Relaxed structures from a DFT study of these cases:
- bis(ethylcyclopentadienyl)ruthenium adsorbed on a full inhibitor layer of hexafluoroacetylacetone (enol) (bound by Hhfac → C5HO2F6* + ½ H2; 2.7 per nm²) on bare Cu(111)
- the reaction Ru(EtCp)2 → C14H17Ru* + H* (by C-H scission; Ru(EtCp)2 = bis(ethylcyclopentadienyl)ruthenium) at a full inhibitor layer of hexafluoroacetylacetone (enol) (bound by Hhfac → C5HO2F6* + ½ H2; 2.7 per nm²) on bare Cu(111)
- the reaction [C5HF6O2]* + Ru(EtCp)2 → EtCp* + [C5HF6O2]Ru(EtCp)* (Ru(EtCp)2 = bis(ethylcyclopentadienyl)ruthenium) at a full inhibitor layer of hexafluoroacetylacetone (enol) (bound by Hhfac → C5HO2F6* + ½ H2; 2.7 per nm²) on bare Cu(111)
- bis(ethylcyclopentadienyl)ruthenium adsorbed on a full inhibitor layer of hexafluoroacetylacetone (enol) (bound by Hhfac → C5HO2F6* + ½ H2; 2.7 per nm²), less one molecule per cell, on bare Cu(111)
- the reaction Ru(EtCp)2 → C14H17Ru* + H* (by C-H scission; Ru(EtCp)2 = bis(ethylcyclopentadienyl)ruthenium) at a full inhibitor layer of hexafluoroacetylacetone (enol) (bound by Hhfac → C5HO2F6* + ½ H2; 2.7 per nm²), less one molecule per cell, on bare Cu(111)

They can include metastable forms and reference structures, such as a clean host or a free molecule. Learned potentials proposed many of the starting structures, and made any amorphous part.

A slab (C29Cu108F18H21O6Ru), relaxed in r2SCAN+rVV10 with the first 54 atoms held:
183
Lattice="13.0813 0 0 -6.5407 11.3288 0 0 0 27.5" pbc="T T F"
Cu 2.907 0 6
Cu 7.267 0 6
Cu 11.628 0 6
Cu 0.727 1.259 6
Cu 5.087 1.259 6
Cu 9.448 1.259 6
Cu -1.454 2.518 6
Cu 2.907 2.518 6
Cu 7.267 2.518 6
Cu 0.727 3.776 6
Cu 5.087 3.776 6
Cu 9.448 3.776 6
Cu -1.454 5.035 6
Cu 2.907 5.035 6
Cu 7.267 5.035 6
Cu -3.634 6.294 6
Cu 0.727 6.294 6
Cu 5.087 6.294 6
Cu -1.454 7.553 6
Cu 2.907 7.553 6
Cu 7.267 7.553 6
Cu -3.634 8.811 6
Cu 0.727 8.811 6
Cu 5.087 8.811 6
Cu -5.814 10.07 6
Cu -1.453 10.07 6
Cu 2.907 10.07 6
Cu 1.454 0 8.055
Cu 5.814 0 8.055
Cu 10.174 0 8.055
Cu -0.727 1.259 8.055
Cu 3.634 1.259 8.055
Cu 7.994 1.259 8.055
Cu 1.454 2.518 8.055
Cu 5.814 2.518 8.055
Cu 10.174 2.518 8.055
Cu -0.727 3.776 8.055
Cu 3.634 3.776 8.055
Cu 7.994 3.776 8.055
Cu -2.907 5.035 8.055
Cu 1.454 5.035 8.055
Cu 5.814 5.035 8.055
Cu -0.727 6.294 8.055
Cu 3.634 6.294 8.055
Cu 7.994 6.294 8.055
Cu -2.907 7.553 8.055
Cu 1.454 7.553 8.055
Cu 5.814 7.553 8.055
Cu -5.087 8.811 8.055
Cu -0.727 8.811 8.055
Cu 3.634 8.811 8.055
Cu -2.907 10.07 8.055
Cu 1.454 10.07 8.055
Cu 5.814 10.07 8.055
Cu 2.187 1.236 10.127
Cu 6.521 1.241 10.081
Cu 10.896 1.237 10.095
Cu -0.008 2.508 10.075
Cu 4.35 2.502 10.108
Cu 8.719 2.517 10.081
Cu 2.174 3.753 10.089
Cu 6.52 3.76 10.089
Cu 10.887 3.775 10.116
Cu -0.013 5.026 10.082
Cu 4.351 5.004 10.094
Cu 8.72 5.018 10.095
Cu -2.185 6.278 10.088
Cu 2.181 6.297 10.103
Cu 6.533 6.297 10.087
Cu 4.333 7.543 10.114
Cu 8.707 7.54 10.103
Cu 0.009 7.558 10.109
Cu -2.185 8.801 10.074
Cu 6.534 8.798 10.09
Cu -0.001 10.043 10.107
Cu -4.363 10.075 10.124
Cu 4.353 10.053 10.111
Cu -2.204 11.32 10.129
Cu 2.18 11.306 10.09
Cu 6.522 11.31 10.106
Cu 2.173 8.797 10.172
Cu 7.261 0.005 12.091
Cu 5.106 1.205 12.13
Cu 0.695 1.267 12.109
Cu 9.424 1.278 12.084
Cu 2.854 2.519 12.139
Cu 7.274 2.5 12.077
Cu 11.621 2.513 12.102
Cu 0.713 3.769 12.108
Cu 2.881 5.006 12.095
Cu 7.255 5.017 12.089
Cu 5.081 6.234 12.086
Cu 0.701 6.258 12.097
Cu 9.453 6.278 12.123
Cu -1.466 7.537 12.085
Cu 7.29 7.503 12.144
Cu -3.622 8.784 12.102
Cu 5.053 8.766 12.09
Cu -1.474 10.041 12.11
Cu -5.806 10.076 12.107
Cu 11.64 0.022 12.161
Cu 5.098 3.777 12.162
Cu 9.429 3.76 12.176
Cu -1.443 5.028 12.153
Cu 2.877 7.501 12.243
Cu 0.703 8.789 12.23
Cu 2.888 10.088 12.154
Cu -3.645 11.306 12.284
O 4.495 2.418 13.777
O 6.257 8.692 13.753
O 4.072 10.608 13.924
O 0.648 9.137 14.206
O 2.531 0.214 14.34
O 3.054 7.466 14.256
H -0.492 1.97 14.423
H 8.158 4.556 14.541
C 9.229 4.462 14.618
C -2.916 5.558 14.643
H -3.159 6.61 14.562
H 1.019 3.91 14.73
H 9.538 2.262 14.95
C 9.965 3.25 14.875
C -1.611 5.007 14.889
C 4.748 2.152 15.005
H -0.699 5.578 14.984
C 6.093 8.729 15.016
F 7.089 2.274 15.052
C -1.732 3.582 15.054
F -1.915 8.904 15.144
C 4.148 10.228 15.127
F 6.016 4.149 15.209
F 3.367 4.835 15.225
C 2.418 7.001 15.234
C 0.405 8.418 15.205
C -0.616 2.619 15.31
F 8.622 0.04 15.417
F 7.038 6.606 15.414
F -4.709 8.303 15.436
C 2.957 0.511 15.469
C 5.982 2.858 15.563
C 0.696 3.323 15.599
C 1.155 7.355 15.714
C 5.101 9.396 15.714
C 4.056 1.311 15.841
H 1.497 2.621 15.827
C 7.132 7.899 15.766
C 3.19 5.919 16.008
C -0.854 8.853 15.974
H -0.891 1.946 16.128
C 3.093 10.814 16.079
F -5.579 10.862 16.327
H 0.596 4.005 16.446
F 4.408 6.362 16.357
F -0.68 10.085 16.479
Ru 10.15 4.584 16.582
H 0.794 6.861 16.603
C -4.352 11.256 16.677
H 5.06 9.259 16.785
F 10.19 0.449 16.852
H 4.342 1.299 16.882
F 6.079 2.799 16.897
F 2.593 9.888 16.915
F -1.179 8.038 16.99
F 2.58 5.507 17.13
F 7.015 7.97 17.098
F -3.702 10.203 17.202
F 2.05 0.835 17.663
H 7.63 5.096 17.94
C 8.679 4.944 18.147
H -3.562 7.02 18.054
C -3.402 5.962 18.206
H 8.838 2.719 18.375
C 9.319 3.686 18.376
H 11.479 1.935 18.469
H -0.367 3.18 18.516
C -2.149 5.33 18.47
C 10.72 3.915 18.577
H -1.195 5.828 18.564
C -1.336 2.889 18.931
C -1.213 2.71 20.447
H -0.463 1.956 20.689
H 10.916 2.396 20.878
H -0.923 3.647 20.926

A slab (C15Cu108F18H3O6), relaxed in r2SCAN+rVV10 with the first 54 atoms held:
150
Lattice="13.0813 0 0 -6.5407 11.3288 0 0 0 25" pbc="T T F"
Cu 2.907 0 6
Cu 7.267 0 6
Cu 11.628 0 6
Cu 0.727 1.259 6
Cu 5.087 1.259 6
Cu 9.448 1.259 6
Cu -1.454 2.518 6
Cu 2.907 2.518 6
Cu 7.267 2.518 6
Cu 0.727 3.776 6
Cu 5.087 3.776 6
Cu 9.448 3.776 6
Cu -1.454 5.035 6
Cu 2.907 5.035 6
Cu 7.267 5.035 6
Cu -3.634 6.294 6
Cu 0.727 6.294 6
Cu 5.087 6.294 6
Cu -1.454 7.553 6
Cu 2.907 7.553 6
Cu 7.267 7.553 6
Cu -3.634 8.811 6
Cu 0.727 8.811 6
Cu 5.087 8.811 6
Cu -5.814 10.07 6
Cu -1.453 10.07 6
Cu 2.907 10.07 6
Cu 1.454 0 8.056
Cu 5.814 0 8.056
Cu 10.174 0 8.056
Cu -0.727 1.259 8.056
Cu 3.634 1.259 8.056
Cu 7.994 1.259 8.056
Cu 1.454 2.518 8.056
Cu 5.814 2.518 8.056
Cu 10.174 2.518 8.056
Cu -0.727 3.776 8.056
Cu 3.634 3.776 8.056
Cu 7.994 3.776 8.056
Cu -2.907 5.035 8.056
Cu 1.454 5.035 8.056
Cu 5.814 5.035 8.056
Cu -0.727 6.294 8.056
Cu 3.634 6.294 8.056
Cu 7.994 6.294 8.056
Cu -2.907 7.553 8.056
Cu 1.454 7.553 8.056
Cu 5.814 7.553 8.056
Cu -5.087 8.811 8.056
Cu -0.727 8.811 8.056
Cu 3.634 8.811 8.056
Cu -2.907 10.07 8.056
Cu 1.454 10.07 8.056
Cu 5.814 10.07 8.056
Cu 2.184 1.236 10.126
Cu 6.526 1.25 10.085
Cu 10.898 1.24 10.099
Cu -0.011 2.507 10.082
Cu 4.348 2.505 10.105
Cu 8.718 2.512 10.074
Cu 2.167 3.753 10.096
Cu 6.523 3.765 10.098
Cu 10.896 3.765 10.089
Cu -0.013 5.024 10.079
Cu 4.349 5.006 10.095
Cu 8.717 5.021 10.085
Cu -2.189 6.277 10.081
Cu 2.175 6.298 10.106
Cu 6.538 6.294 10.099
Cu 4.332 7.548 10.121
Cu 8.703 7.539 10.109
Cu 0.004 7.558 10.113
Cu -2.183 8.796 10.081
Cu 6.532 8.79 10.104
Cu -0.001 10.05 10.104
Cu -4.357 10.069 10.124
Cu 4.358 10.052 10.115
Cu -2.2 11.32 10.126
Cu 2.185 11.31 10.095
Cu 6.528 11.31 10.103
Cu 2.172 8.801 10.162
Cu 7.266 0.013 12.09
Cu 5.117 1.201 12.115
Cu 0.687 1.274 12.118
Cu 9.437 1.292 12.104
Cu 2.848 2.522 12.137
Cu 7.303 2.513 12.096
Cu 11.611 2.526 12.136
Cu 0.69 3.765 12.126
Cu 9.45 3.773 12.13
Cu -1.473 5.013 12.137
Cu 2.873 5.007 12.097
Cu 7.286 5.015 12.121
Cu 0.675 6.243 12.103
Cu 5.082 6.235 12.081
Cu 9.453 6.261 12.136
Cu -1.482 7.507 12.1
Cu -3.62 8.774 12.111
Cu 5.057 8.772 12.118
Cu -1.473 10.033 12.111
Cu -5.807 10.079 12.097
Cu 2.872 10.095 12.147
Cu 11.643 0.037 12.153
Cu 5.11 3.785 12.154
Cu 2.865 7.497 12.23
Cu 7.303 7.497 12.18
Cu 0.696 8.789 12.209
Cu -3.639 11.305 12.258
O 4.521 2.435 13.703
O 6.31 8.549 13.778
O 4.116 10.313 13.823
O 2.884 7.46 14.233
O 0.554 9.193 14.163
O 2.551 0.318 14.258
C 4.77 2.207 14.945
F 3.089 4.745 14.931
F 7.114 2.384 14.982
C 6.152 8.62 15.04
F -1.966 9.332 15.014
F 5.984 4.229 15.092
C 2.17 6.921 15.12
C 0.226 8.423 15.101
C 4.178 10.062 15.062
F 8.782 0.1 15.233
C 2.952 0.609 15.398
F -4.638 8.238 15.426
C 5.992 2.949 15.483
F 7.11 6.543 15.589
C 0.896 7.286 15.556
C 5.138 9.287 15.708
C 4.059 1.393 15.787
C 2.855 5.739 15.824
C 7.219 7.859 15.827
C -1.027 8.882 15.869
C 3.118 10.73 15.952
F -5.581 10.896 16.174
F 4.044 6.113 16.317
H 0.453 6.724 16.364
C 2.139 0.04 16.581
F -1.58 7.917 16.61
F 2.442 9.816 16.671
F -0.71 9.902 16.684
F 10.247 0.24 16.822
H 4.326 1.392 16.834
F 6.082 2.918 16.813
F 2.143 5.209 16.823
H 5.108 9.227 16.787
F 7.132 8.051 17.146
F -3.732 10.374 17.185
F 1.904 0.987 17.504

A slab (C15Cu108F18H3O6), relaxed in r2SCAN+rVV10 with the first 54 atoms held:
150
Lattice="13.0813 0 0 -6.5407 11.3288 0 0 0 25" pbc="T T F"
Cu 2.907 0 6
Cu 7.267 0 6
Cu 11.628 0 6
Cu 0.727 1.259 6
Cu 5.087 1.259 6
Cu 9.448 1.259 6
Cu -1.454 2.518 6
Cu 2.907 2.518 6
Cu 7.267 2.518 6
Cu 0.727 3.776 6
Cu 5.087 3.776 6
Cu 9.448 3.776 6
Cu -1.454 5.035 6
Cu 2.907 5.035 6
Cu 7.267 5.035 6
Cu -3.634 6.294 6
Cu 0.727 6.294 6
Cu 5.087 6.294 6
Cu -1.454 7.553 6
Cu 2.907 7.553 6
Cu 7.267 7.553 6
Cu -3.634 8.811 6
Cu 0.727 8.811 6
Cu 5.087 8.811 6
Cu -5.814 10.07 6
Cu -1.453 10.07 6
Cu 2.907 10.07 6
Cu 1.454 0 8.056
Cu 5.814 0 8.056
Cu 10.174 0 8.056
Cu -0.727 1.259 8.056
Cu 3.634 1.259 8.056
Cu 7.994 1.259 8.056
Cu 1.454 2.518 8.056
Cu 5.814 2.518 8.056
Cu 10.174 2.518 8.056
Cu -0.727 3.776 8.056
Cu 3.634 3.776 8.056
Cu 7.994 3.776 8.056
Cu -2.907 5.035 8.056
Cu 1.454 5.035 8.056
Cu 5.814 5.035 8.056
Cu -0.727 6.294 8.056
Cu 3.634 6.294 8.056
Cu 7.994 6.294 8.056
Cu -2.907 7.553 8.056
Cu 1.454 7.553 8.056
Cu 5.814 7.553 8.056
Cu -5.087 8.811 8.056
Cu -0.727 8.811 8.056
Cu 3.634 8.811 8.056
Cu -2.907 10.07 8.056
Cu 1.454 10.07 8.056
Cu 5.814 10.07 8.056
Cu 2.185 1.237 10.126
Cu 10.898 1.241 10.098
Cu 6.526 1.25 10.086
Cu -0.011 2.507 10.082
Cu 4.348 2.505 10.104
Cu 8.718 2.513 10.073
Cu 2.166 3.754 10.096
Cu 6.523 3.767 10.097
Cu 10.895 3.766 10.088
Cu -0.013 5.024 10.08
Cu 4.348 5.007 10.094
Cu 8.717 5.023 10.084
Cu -2.189 6.278 10.082
Cu 2.175 6.298 10.106
Cu 6.537 6.295 10.097
Cu 4.331 7.548 10.117
Cu 8.705 7.541 10.107
Cu 0.004 7.557 10.113
Cu -2.183 8.797 10.081
Cu 6.534 8.793 10.102
Cu -0.001 10.049 10.105
Cu -4.359 10.071 10.13
Cu 4.357 10.054 10.113
Cu -2.2 11.32 10.128
Cu 2.184 11.31 10.094
Cu 6.526 11.309 10.107
Cu 2.171 8.801 10.164
Cu 7.267 0.012 12.089
Cu 5.116 1.202 12.118
Cu 0.689 1.274 12.119
Cu 9.434 1.294 12.102
Cu 2.85 2.522 12.136
Cu 7.301 2.514 12.095
Cu 11.612 2.527 12.133
Cu 0.692 3.766 12.126
Cu 5.109 3.788 12.15
Cu 9.45 3.775 12.126
Cu -1.472 5.014 12.133
Cu 2.874 5.008 12.096
Cu 7.286 5.016 12.121
Cu 0.678 6.245 12.105
Cu 5.082 6.237 12.081
Cu 9.452 6.263 12.137
Cu -1.481 7.509 12.105
Cu -3.619 8.774 12.112
Cu 5.056 8.762 12.106
Cu -1.474 10.034 12.112
Cu -5.807 10.078 12.113
Cu 2.875 10.094 12.146
Cu 11.643 0.04 12.154
Cu 2.867 7.499 12.23
Cu 7.299 7.495 12.17
Cu 0.698 8.787 12.212
Cu -3.641 11.306 12.268
O 4.525 2.445 13.698
O 6.335 8.641 13.748
O 4.117 10.383 13.815
O 2.895 7.49 14.231
O 0.554 9.205 14.162
O 2.56 0.324 14.277
C 4.777 2.229 14.943
F 3.08 4.769 14.944
F 7.121 2.409 14.966
C 6.164 8.686 15.013
F 5.989 4.252 15.076
C 2.195 6.958 15.135
C 0.252 8.458 15.127
F -1.962 9.307 15.054
C 4.181 10.116 15.051
F 8.748 0.096 15.236
C 2.961 0.632 15.412
F -4.632 8.298 15.423
C 6.001 2.974 15.471
F 7.118 6.596 15.511
C 0.933 7.332 15.594
C 5.145 9.338 15.687
C 4.068 1.421 15.792
C 2.891 5.777 15.832
C 7.221 7.904 15.793
C -0.986 8.94 15.907
C 3.122 10.773 15.95
F -5.577 10.944 16.214
F 4.102 6.142 16.276
H 0.511 6.789 16.426
C 2.154 0.075 16.606
F -0.668 10.022 16.637
F -1.489 8.018 16.732
F 2.494 9.859 16.711
F 10.249 0.323 16.781
H 4.336 1.43 16.838
F 6.098 2.949 16.801
H 5.11 9.258 16.764
F 2.208 5.27 16.862
F 7.112 8.054 17.115
F -3.722 10.401 17.202
F 1.942 1.025 17.529

A slab (C29Cu108F18H21O6Ru), relaxed in r2SCAN+rVV10 with the first 54 atoms held:
183
Lattice="13.0813 0 0 -6.5407 11.3288 0 0 0 27.5" pbc="T T F"
Cu 2.907 0 6
Cu 7.267 0 6
Cu 11.628 0 6
Cu 0.727 1.259 6
Cu 5.087 1.259 6
Cu 9.448 1.259 6
Cu -1.454 2.518 6
Cu 2.907 2.518 6
Cu 7.267 2.518 6
Cu 0.727 3.776 6
Cu 5.087 3.776 6
Cu 9.448 3.776 6
Cu -1.454 5.035 6
Cu 2.907 5.035 6
Cu 7.267 5.035 6
Cu -3.634 6.294 6
Cu 0.727 6.294 6
Cu 5.087 6.294 6
Cu -1.454 7.553 6
Cu 2.907 7.553 6
Cu 7.267 7.553 6
Cu -3.634 8.811 6
Cu 0.727 8.811 6
Cu 5.087 8.811 6
Cu -5.814 10.07 6
Cu -1.453 10.07 6
Cu 2.907 10.07 6
Cu 1.454 0 8.055
Cu 5.814 0 8.055
Cu 10.174 0 8.055
Cu -0.727 1.259 8.055
Cu 3.634 1.259 8.055
Cu 7.994 1.259 8.055
Cu 1.454 2.518 8.055
Cu 5.814 2.518 8.055
Cu 10.174 2.518 8.055
Cu -0.727 3.776 8.055
Cu 3.634 3.776 8.055
Cu 7.994 3.776 8.055
Cu -2.907 5.035 8.055
Cu 1.454 5.035 8.055
Cu 5.814 5.035 8.055
Cu -0.727 6.294 8.055
Cu 3.634 6.294 8.055
Cu 7.994 6.294 8.055
Cu -2.907 7.553 8.055
Cu 1.454 7.553 8.055
Cu 5.814 7.553 8.055
Cu -5.087 8.811 8.055
Cu -0.727 8.811 8.055
Cu 3.634 8.811 8.055
Cu -2.907 10.07 8.055
Cu 1.454 10.07 8.055
Cu 5.814 10.07 8.055
Cu 4.347 -0.001 10.107
Cu 2.178 1.244 10.094
Cu 6.537 1.254 10.086
Cu 10.901 1.253 10.11
Cu -0.022 2.506 10.084
Cu 4.357 2.496 10.107
Cu 8.728 2.538 10.138
Cu 2.183 3.759 10.104
Cu 6.541 3.772 10.111
Cu 10.885 3.766 10.131
Cu -0.026 5.026 10.106
Cu 4.35 5.011 10.101
Cu 8.733 4.991 10.103
Cu -2.207 6.27 10.094
Cu 2.171 6.272 10.083
Cu 6.543 6.285 10.076
Cu 0.009 7.547 10.108
Cu 4.346 7.549 10.092
Cu 8.703 7.542 10.078
Cu -2.187 8.801 10.063
Cu 2.162 8.805 10.134
Cu 6.535 8.777 10.142
Cu -0.001 10.045 10.107
Cu -4.378 10.069 10.119
Cu 4.351 10.059 10.095
Cu 2.185 11.323 10.088
Cu 6.53 11.289 10.103
Cu 11.623 0.018 12.127
Cu 0.693 1.234 12.083
Cu 5.103 1.184 12.112
Cu 9.433 1.248 12.112
Cu 2.87 2.514 12.131
Cu 7.318 2.508 12.122
Cu 0.733 3.742 12.08
Cu 5.076 3.808 12.125
Cu 2.904 4.994 12.146
Cu 7.278 5.016 12.134
Cu 0.685 6.266 12.103
Cu 5.088 6.276 12.064
Cu 9.412 6.298 12.114
Cu 2.892 7.548 12.096
Cu -1.492 7.552 12.061
Cu -3.612 8.8 12.081
Cu 5.058 8.763 12.126
Cu -1.466 10.042 12.096
Cu 2.864 10.083 12.143
Cu 0.732 11.315 12.098
Cu -1.437 2.505 12.169
Cu -1.462 5.052 12.154
Cu 7.267 7.509 12.219
Cu 0.706 8.808 12.232
Cu 7.254 10.058 12.173
Cu -3.659 11.279 12.173
Cu 9.48 3.746 12.446
H 8.017 6.194 13.099
O 5.53 2.481 13.694
O 2.287 6.34 13.778
O 4.433 9.963 13.801
O 3.11 1.064 13.912
C -2.304 4.036 13.948
O 7.075 8.84 14.044
O 0.336 8.444 14.206
H -2.291 6.291 14.323
C -1.765 5.343 14.386
H 11.651 2.008 14.471
C -1.328 3.087 14.497
F 4.956 6.493 14.791
H 1.73 3.107 14.945
C 5.495 2.336 14.964
C 2.618 6.711 14.957
C 3.565 0.865 15.077
C -0.54 5.158 15.115
C 4.559 9.955 15.072
C -0.255 3.762 15.175
C 6.693 8.756 15.234
F 2.291 10.672 15.205
F 6.741 4.307 15.291
F 3.84 4.706 15.268
F -3.316 9.879 15.265
F 7.798 2.415 15.352
C 0.815 8.337 15.352
C 3.883 6.032 15.476
H 0.052 5.943 15.557
F 8.572 7.321 15.559
C 4.619 1.546 15.684
C 6.642 3.024 15.674
C 0.968 3.118 15.739
F 10.362 0.722 15.841
C 1.957 7.619 15.763
C 5.56 9.355 15.811
C 3.482 10.747 15.815
C -3.64 11.053 15.838
F -4.981 11.162 15.791
H 0.743 2.071 15.954
F -0.432 10.24 16.042
Ru -2.128 4.205 16.2
C 7.563 7.912 16.193
C -0.022 9.031 16.441
H 4.809 1.388 16.734
F -1.123 8.29 16.689
H 1.699 4.866 16.808
F 4.108 6.239 16.775
F 6.832 6.954 16.794
H 2.301 7.746 16.779
H 5.459 9.32 16.887
F 6.516 3 17.009
C 1.536 3.801 16.976
H 8.223 4.901 17.002
F 3.321 10.352 17.088
F -3.281 10.999 17.126
F -5.007 8.676 17.179
H 2.494 3.361 17.258
H 9.029 2.347 17.434
C 9.164 4.585 17.415
C 9.592 3.242 17.64
F 0.632 9.181 17.603
H 0.852 3.71 17.818
C -2.866 5.455 17.822
H -2.873 6.533 17.768
H 11.422 1.21 18.055
C 10.912 3.264 18.185
C -1.789 4.643 18.294
H -0.341 2.237 18.583
C 11.665 2.072 18.68
H -0.845 5.009 18.67
C 11.324 1.764 20.14
H 10.257 1.564 20.254
H 11.874 0.89 20.492
H -1.507 2.608 20.785

A slab (C29Cu108F18H21O6Ru), relaxed in r2SCAN+rVV10 with the first 54 atoms held:
183
Lattice="13.0813 0 0 -6.5407 11.3288 0 0 0 27.5" pbc="T T F"
Cu 2.907 0 6
Cu 7.267 0 6
Cu 11.628 0 6
Cu 0.727 1.259 6
Cu 5.087 1.259 6
Cu 9.448 1.259 6
Cu -1.454 2.518 6
Cu 2.907 2.518 6
Cu 7.267 2.518 6
Cu 0.727 3.776 6
Cu 5.087 3.776 6
Cu 9.448 3.776 6
Cu -1.454 5.035 6
Cu 2.907 5.035 6
Cu 7.267 5.035 6
Cu -3.634 6.294 6
Cu 0.727 6.294 6
Cu 5.087 6.294 6
Cu -1.454 7.553 6
Cu 2.907 7.553 6
Cu 7.267 7.553 6
Cu -3.634 8.811 6
Cu 0.727 8.811 6
Cu 5.087 8.811 6
Cu -5.814 10.07 6
Cu -1.453 10.07 6
Cu 2.907 10.07 6
Cu 1.454 0 8.055
Cu 5.814 0 8.055
Cu 10.174 0 8.055
Cu -0.727 1.259 8.055
Cu 3.634 1.259 8.055
Cu 7.994 1.259 8.055
Cu 1.454 2.518 8.055
Cu 5.814 2.518 8.055
Cu 10.174 2.518 8.055
Cu -0.727 3.776 8.055
Cu 3.634 3.776 8.055
Cu 7.994 3.776 8.055
Cu -2.907 5.035 8.055
Cu 1.454 5.035 8.055
Cu 5.814 5.035 8.055
Cu -0.727 6.294 8.055
Cu 3.634 6.294 8.055
Cu 7.994 6.294 8.055
Cu -2.907 7.553 8.055
Cu 1.454 7.553 8.055
Cu 5.814 7.553 8.055
Cu -5.087 8.811 8.055
Cu -0.727 8.811 8.055
Cu 3.634 8.811 8.055
Cu -2.907 10.07 8.055
Cu 1.454 10.07 8.055
Cu 5.814 10.07 8.055
Cu 2.185 1.241 10.103
Cu 6.538 1.251 10.078
Cu 10.894 1.264 10.08
Cu -0.012 2.522 10.088
Cu 4.345 2.504 10.085
Cu 8.726 2.532 10.112
Cu 2.178 3.765 10.087
Cu 6.544 3.761 10.076
Cu 10.872 3.769 10.089
Cu 0.004 5.03 10.119
Cu 4.351 5.035 10.115
Cu 8.736 5.012 10.141
Cu -2.195 6.276 10.099
Cu 2.165 6.281 10.141
Cu 6.526 6.277 10.126
Cu -0.001 7.522 10.102
Cu 4.358 7.53 10.116
Cu 8.715 7.539 10.056
Cu -2.193 8.813 10.13
Cu 2.171 8.796 10.091
Cu 6.544 8.795 10.123
Cu -4.363 10.045 10.118
Cu 4.344 10.043 10.087
Cu -0.033 10.063 10.107
Cu -2.189 11.303 10.129
Cu 2.174 11.304 10.089
Cu 6.543 11.303 10.079
Cu 2.901 0.006 12.144
Cu 7.24 0.005 12.102
Cu 11.614 0.01 12.058
Cu 9.411 1.233 12.076
Cu 0.696 1.258 12.062
Cu 5.097 1.262 12.108
Cu -1.444 2.538 12.127
Cu 2.927 2.478 12.128
Cu 7.265 2.486 12.123
Cu 5.106 3.743 12.077
Cu 0.718 3.762 12.114
Cu -1.47 5.017 12.102
Cu 2.94 5.042 12.124
Cu 7.275 4.972 12.109
Cu -1.456 7.527 12.107
Cu 2.873 7.534 12.117
Cu 7.272 7.5 12.148
Cu 0.677 8.822 12.079
Cu 5.121 8.8 12.115
Cu 2.868 10.107 12.121
Cu 0.697 6.292 12.248
Cu 5.092 6.275 12.239
Cu 9.431 6.281 12.156
Cu -3.636 8.736 12.158
Cu 7.206 10.076 12.151
Cu -1.479 10.049 12.26
Cu 9.441 3.741 12.383
H 8.716 7.466 13.125
O 2.196 3.823 13.74
O 3.413 8.87 13.717
C 10.882 3.419 13.818
O -4.626 10.202 13.793
H 6.688 4.883 14.108
H 10.643 1.231 14.34
O 0.79 6.415 14.317
O -1.757 10.521 14.318
O 4.617 6.245 14.438
H -1.883 5.566 14.469
C 10.802 2.243 14.68
C -1.969 4.521 14.742
H 6.612 2.258 14.757
C 2.01 3.747 15.004
C 7.159 4.424 14.971
C 3.182 8.835 14.976
F 0.975 9.583 15.01
C -4.599 9.933 15.039
F 2.498 11.118 14.966
F 6.762 8.316 15.142
F 1.633 1.449 15.181
F 3.705 2.093 15.174
C 7.079 3.044 15.335
Ru 9.212 3.636 15.284
F 6.166 10.397 15.271
C 0.808 5.872 15.439
C 4.246 6.678 15.54
C 2.203 9.902 15.46
C -2.231 10.447 15.462
C 2.476 2.424 15.601
C 7.128 9.522 15.622
C 1.382 4.65 15.834
C 3.617 7.896 15.876
C -3.512 10.02 15.879
C 10.99 2.601 16.042
C 7.803 5.136 16.015
H 7.998 6.198 16.032
C -1.906 4.019 16.074
F -1.04 7.204 16.13
F 6.258 0.288 16.187
F 4.686 4.508 16.463
C 7.658 2.916 16.629
C 0.119 6.686 16.563
C -1.321 10.908 16.628
C 4.492 5.784 16.783
F 2.154 10.023 16.791
H 10.62 0.703 16.905
F 2.485 2.404 16.936
H 1.312 4.386 16.877
H 3.347 8.041 16.909
H -3.677 9.892 16.939
H 0.029 1.074 16.956
H -1.782 4.606 16.969
F 0.894 7.699 16.969
F 7.128 9.435 16.959
C 8.106 4.209 17.062
C 11.039 1.665 17.208
H 7.755 1.999 17.191
F -0.851 9.855 17.32
F 5.582 6.232 17.442
F 4.545 0.352 17.501
C -0.619 1.478 17.732
F 3.474 5.831 17.667
F -0.15 5.956 17.666
H 10.405 2.043 18.014
H -0.195 2.43 18.061
H 9.219 5.497 18.332
C 8.694 4.54 18.398
H 12.474 0.791 18.579
H 9.439 3.788 18.67
H 6.91 5.397 19.303
H 7.076 3.66 19.549
C 7.627 4.601 19.495
H 8.088 4.78 20.467
